Relaxed crystal structures

ReRh2 (Cmcm), relaxed in r2SCAN:
{"group": "Cmcm", "cell": {"a": 8.128, "b": 4.724, "c": 4.335}, "sites": [["Re", "4c", 0, 0.1679, 0.25], ["Rh", "8g", 0.1668, 0.6664, 0.25]]}

Mo3Re (Pm-3n), relaxed in r2SCAN:
{"group": "Pm-3n", "cell": {"a": 4.992}, "sites": [["Re", "2a", 0, 0, 0], ["Mo", "6c", 0.25, 0, 0.5]]}

Mo3Re (Pm-3n), relaxed in PBE:
{"group": "Pm-3n", "cell": {"a": 5.012}, "sites": [["Re", "2a", 0, 0, 0], ["Mo", "6c", 0.25, 0, 0.5]]}

MoRe (Pm-3m), relaxed in r2SCAN:
{"group": "Pm-3m", "cell": {"a": 3.122}, "sites": [["Mo", "1a", 0, 0, 0], ["Re", "1b", 0.5, 0.5, 0.5]]}

Mo2ReTc (P42/mmc), relaxed in r2SCAN:
{"group": "P4_2/mmc", "cell": {"a": 4.932, "c": 5.001}, "sites": [["Re", "2c", 0, 0.5, 0], ["Tc", "2e", 0, 0, 0.25], ["Mo", "4k", 0.2503, 0.5, 0.5]]}

MoRe2Tc3 (P-62m), relaxed in r2SCAN:
{"group": "P-62m", "cell": {"a": 4.771, "c": 4.454}, "sites": [["Mo", "1a", 0, 0, 0], ["Re", "2c", "1/3", "2/3", 0], ["Tc", "3g", 0.3366, 0, 0.5]]}

W3Re (Pm-3n), relaxed in r2SCAN:
{"group": "Pm-3n", "cell": {"a": 5.013}, "sites": [["Re", "2a", 0, 0, 0], ["W", "6c", 0.25, 0, 0.5]]}

Mo5Re3 (P-4m2), relaxed in r2SCAN:
{"group": "P-4m2", "cell": {"a": 4.962, "c": 5.01}, "sites": [["Re", "1a", 0, 0, 0], ["Mo", "1d", 0, 0, 0.5], ["Re", "2g", 0, 0.5, 0.7527], ["Mo", "4k", 0.2501, 0.5, 0.251]]}

Mo5Re2Os (Pmm2), relaxed in r2SCAN:
{"group": "Pmm2", "cell": {"a": 4.959, "b": 4.947, "c": 4.996}, "sites": [["Re", "1a", 0, 0, 0], ["Mo", "1a", 0, 0, 0.4993], ["Re", "1b", 0, 0.5, 0.7516], ["Os", "1c", 0.5, 0, 0.2492], ["Mo", "2f", 0.2498, 0.5, 0.2513], ["Mo", "2h", 0.5, 0.2505, 0.7513]]}

Mo2ReTc (Ama2), relaxed in r2SCAN:
{"group": "Ama2", "cell": {"a": 4.919, "b": 7.03, "c": 7.031}, "sites": [["Mo", "4a", 0, 0, 0], ["Mo", "4b", 0.25, 0.1246, 0.3754], ["Re", "4b", 0.25, 0.3746, 0.125], ["Tc", "4b", 0.25, 0.2486, 0.7501]]}

Mo5Re3 (Im-3m), relaxed in r2SCAN:
{"group": "Im-3m", "cell": {"a": 6.258}, "sites": [["Mo", "2a", 0, 0, 0], ["Re", "6b", 0, 0.5, 0.5], ["Mo", "8c", 0.25, 0.25, 0.25]]}

Mo5Re3 (P42/nnm), relaxed in r2SCAN:
{"group": "P4_2/nnm", "origin": 1, "cell": {"a": 7.018, "c": 5.011}, "sites": [["Re", "2a", 0, 0, 0], ["Mo", "2b", 0, 0, 0.5], ["Re", "4f", 0.75, 0.75, 0.75], ["Mo", "8l", 0.1251, 0.6251, 0.75]]}
